Relaxed structures: Pa-3 PdAs2(100) on Pnma AlO2H(100)

2 cells of PdAs2(100) on 6 of AlO2H(100), with [01-1] along [010]; the film is strained by +2.6% and +0.0% in the plane and −0.5% along its normal. The learned potential PET-MAD placed the film on the substrate, for up to three pairs of terminations. DFT then relaxed up to 6 Å on each side of the interface, with the rest of the substrate held and the rest of the film rigid, and the same atoms of each slab alone.

The interface (48 Al, 32 As, 48 H, 96 O and 16 Pd atoms), relaxed in r2SCAN+rVV10:
240
Lattice="8.5021 0 0 0 8.719 0 0 0 44.8" pbc="T T F"
O 0.71 0.562 7.284
O 3.544 0.562 7.284
O 6.378 0.562 7.284
H 0.71 1.529 7.251
H 3.545 1.529 7.251
H 6.378 1.529 7.251
O 0.71 4.921 7.284
O 3.544 4.921 7.284
O 6.378 4.921 7.284
H 0.71 5.888 7.251
H 3.545 5.888 7.251
H 6.378 5.888 7.251
Al 2.126 4.172 8.29
Al 4.96 4.172 8.29
Al 7.795 4.172 8.29
Al 2.126 8.532 8.29
Al 4.96 8.532 8.29
Al 7.795 8.532 8.29
O 0.709 3.039 8.699
O 3.543 3.039 8.699
O 6.377 3.039 8.699
O 0.709 7.399 8.699
O 3.543 7.399 8.699
O 6.377 7.399 8.699
O 2.126 0.897 9.731
O 4.96 0.897 9.731
O 7.794 0.897 9.731
O 2.126 5.257 9.731
O 4.96 5.257 9.731
O 7.794 5.257 9.731
Al 0.709 1.977 10.2
Al 3.543 1.977 10.2
Al 6.377 1.977 10.2
Al 0.709 6.336 10.2
Al 3.543 6.336 10.2
Al 6.377 6.336 10.2
H 2.124 3.987 10.735
H 4.958 3.987 10.735
H 7.793 3.987 10.735
H 2.124 8.346 10.735
H 4.958 8.346 10.735
H 7.793 8.346 10.735
O 2.126 3.042 11.055
O 4.96 3.042 11.055
O 7.794 3.042 11.055
O 2.126 7.401 11.055
O 4.96 7.401 11.055
O 7.794 7.401 11.055
O 0.709 1.313 12.074
O 3.542 1.313 12.074
O 6.377 1.313 12.074
O 0.709 5.672 12.074
O 3.542 5.672 12.074
O 6.377 5.672 12.074
H 0.709 0.367 12.415
H 3.542 0.367 12.415
H 6.377 0.367 12.415
H 0.709 4.727 12.415
H 3.542 4.727 12.415
H 6.377 4.727 12.415
Al 2.126 2.384 12.91
Al 4.96 2.384 12.91
Al 7.794 2.384 12.91
Al 2.126 6.743 12.91
Al 4.96 6.743 12.91
Al 7.794 6.743 12.91
O 0.709 3.457 13.424
O 3.542 3.457 13.424
O 6.377 3.457 13.424
O 0.709 7.817 13.424
O 3.542 7.817 13.424
O 6.377 7.817 13.424
O 2.126 1.278 14.402
O 4.96 1.278 14.402
O 7.794 1.278 14.402
O 2.126 5.637 14.402
O 4.96 5.637 14.402
O 7.794 5.637 14.402
Al 0.709 0.204 14.915
Al 3.542 0.204 14.915
Al 6.377 0.204 14.915
Al 0.709 4.564 14.915
Al 3.542 4.564 14.915
Al 6.377 4.564 14.915
H 2.126 2.547 15.41
H 4.96 2.547 15.41
H 7.794 2.547 15.41
H 2.126 6.907 15.41
H 4.96 6.907 15.41
H 7.794 6.907 15.41
O 2.126 3.492 15.752
O 4.96 3.492 15.752
O 7.794 3.492 15.752
O 2.126 7.852 15.752
O 4.96 7.852 15.752
O 7.794 7.852 15.752
O 0.709 0.867 16.763
O 3.542 0.867 16.763
O 6.377 0.867 16.763
O 0.709 5.227 16.763
O 3.542 5.227 16.763
O 6.377 5.227 16.763
H 0.709 1.812 17.104
H 3.542 1.812 17.104
H 6.377 1.812 17.104
H 0.709 6.172 17.104
H 3.542 6.172 17.104
H 6.377 6.172 17.104
Al 2.126 4.155 17.599
Al 4.96 4.155 17.599
Al 7.794 4.155 17.599
Al 2.126 8.515 17.599
Al 4.96 8.515 17.599
Al 7.794 8.515 17.599
O 0.709 3.082 18.113
O 3.542 3.082 18.113
O 6.377 3.082 18.113
O 0.709 7.441 18.113
O 3.542 7.441 18.113
O 6.377 7.441 18.113
O 2.126 0.902 19.09
O 4.96 0.902 19.09
O 7.794 0.902 19.09
O 2.126 5.262 19.09
O 4.96 5.262 19.09
O 7.794 5.262 19.09
Al 0.709 1.976 19.604
Al 3.542 1.976 19.604
Al 6.377 1.976 19.604
Al 0.709 6.335 19.604
Al 3.542 6.335 19.604
Al 6.377 6.335 19.604
H 2.126 3.992 20.099
H 4.96 3.992 20.099
H 7.794 3.992 20.099
H 2.126 8.351 20.099
H 4.96 8.351 20.099
H 7.794 8.351 20.099
O 2.126 3.047 20.44
O 4.96 3.047 20.44
O 7.794 3.047 20.44
O 2.126 7.406 20.44
O 4.96 7.406 20.44
O 7.794 7.406 20.44
O 0.707 1.306 21.452
O 3.546 1.307 21.455
O 6.376 1.31 21.459
O 0.71 5.665 21.45
O 3.542 5.671 21.461
O 6.376 5.67 21.452
H 0.717 0.357 21.758
H 3.537 0.361 21.769
H 6.374 0.36 21.766
H 0.699 4.717 21.759
H 3.545 4.72 21.768
H 6.384 4.722 21.758
Al 2.126 2.375 22.3
Al 4.961 2.37 22.317
Al 7.794 2.363 22.325
Al 2.126 6.724 22.329
Al 4.955 6.733 22.317
Al 7.796 6.736 22.292
O 0.705 3.443 22.785
O 3.546 3.448 22.786
O 6.381 3.442 22.791
O 0.716 7.804 22.782
O 3.537 7.803 22.81
O 6.372 7.805 22.778
O 2.122 1.295 23.788
O 4.96 1.295 23.822
O 7.792 1.282 23.814
O 2.123 5.64 23.816
O 4.965 5.662 23.816
O 7.795 5.655 23.783
Al 0.697 0.167 24.227
Al 3.541 0.18 24.25
Al 6.379 0.163 24.236
Al 0.718 4.523 24.232
Al 3.541 4.533 24.241
Al 6.38 4.535 24.223
H 7.797 7.045 24.916
H 2.123 2.71 25.018
O 7.79 8.001 25.135
H 4.982 2.783 25.196
O 2.123 3.675 25.171
O 4.983 3.755 25.203
H 4.946 7.144 25.236
O 4.952 8.114 25.241
O 7.797 3.854 25.266
O 2.111 8.236 25.292
H 7.786 2.942 25.584
H 2.122 7.332 25.631
As 2.824 5.476 27.55
As 7.086 1.121 27.569
As 3.949 2.21 27.657
As 8.26 6.578 27.755
Pd 0.661 0.076 28.324
Pd 4.945 0.08 28.276
Pd 0.702 4.411 28.287
Pd 4.891 4.419 28.286
As 1.771 2.253 28.713
As 7.038 3.262 28.718
As 6.006 6.611 28.698
As 2.802 7.62 28.728
As 7.907 0.31 30.434
As 4.692 1.343 30.397
As 3.672 4.662 30.417
As 0.441 5.737 30.395
Pd 2.559 2.448 31.093
Pd 6.847 2.498 31.094
Pd 6.802 6.809 31.095
Pd 2.604 6.853 31.098
As 1.445 0.291 31.741
As 0.459 3.663 31.727
As 5.696 4.649 31.74
As 4.709 8.017 31.738
As 6.821 1.455 33.391
As 3.586 2.476 33.399
As 2.57 5.814 33.391
As 7.837 6.836 33.399
Pd 0.425 0.285 34.059
Pd 4.705 0.312 34.059
Pd 4.676 4.645 34.059
Pd 0.454 4.671 34.059
As 1.543 2.466 34.702
As 6.824 3.505 34.705
As 5.794 6.825 34.702
As 2.573 7.864 34.705
As 8.016 0.223 36.498
As 4.775 1.226 36.485
As 3.765 4.582 36.498
As 0.524 5.585 36.485
Pd 2.61 2.372 36.923
Pd 6.923 2.445 36.924
Pd 6.861 6.732 36.923
Pd 2.672 6.804 36.924
As 1.663 0.21 37.616
As 0.541 3.441 37.629
As 5.914 4.57 37.616
As 4.793 7.801 37.629

The strained slab of Pa-3 PdAs2(100) alone (32 As and 16 Pd atoms), relaxed in r2SCAN+rVV10:
48
Lattice="8.5021 0 0 0 8.719 0 0 0 24" pbc="T T F"
As 7.279 0.702 7.076
As 4.184 1.864 7.118
As 3.028 5.061 7.076
As 8.435 6.223 7.118
Pd 0.884 4.069 7.754
Pd 5.119 4.056 7.762
Pd 0.868 8.415 7.762
Pd 5.135 8.428 7.754
As 1.954 1.896 8.121
As 7.243 2.913 8.129
As 6.205 6.255 8.121
As 2.992 7.272 8.129
As 7.988 0.026 9.829
As 4.79 1.103 9.82
As 3.737 4.386 9.829
As 0.539 5.462 9.82
Pd 2.653 2.171 10.523
Pd 6.958 2.22 10.522
Pd 6.904 6.53 10.523
Pd 2.707 6.58 10.522
As 0.558 3.395 11.15
As 4.809 7.755 11.15
As 1.537 0.016 11.151
As 5.788 4.375 11.151
As 6.923 1.182 12.815
As 3.689 2.204 12.822
As 2.672 5.542 12.815
As 7.94 6.563 12.822
Pd 0.527 0.013 13.483
Pd 4.807 0.039 13.483
Pd 0.556 4.399 13.483
Pd 4.778 4.372 13.483
As 1.645 2.193 14.126
As 6.926 3.232 14.128
As 5.896 6.553 14.126
As 2.675 7.592 14.128
As 4.877 0.953 15.909
As 3.867 4.309 15.921
As 0.626 5.312 15.909
As 8.118 8.669 15.921
Pd 2.712 2.1 16.347
Pd 7.026 2.172 16.347
Pd 2.775 6.531 16.347
Pd 6.963 6.459 16.347
As 6.017 4.297 17.04
As 1.766 8.656 17.04
As 0.644 3.168 17.052
As 4.895 7.528 17.052
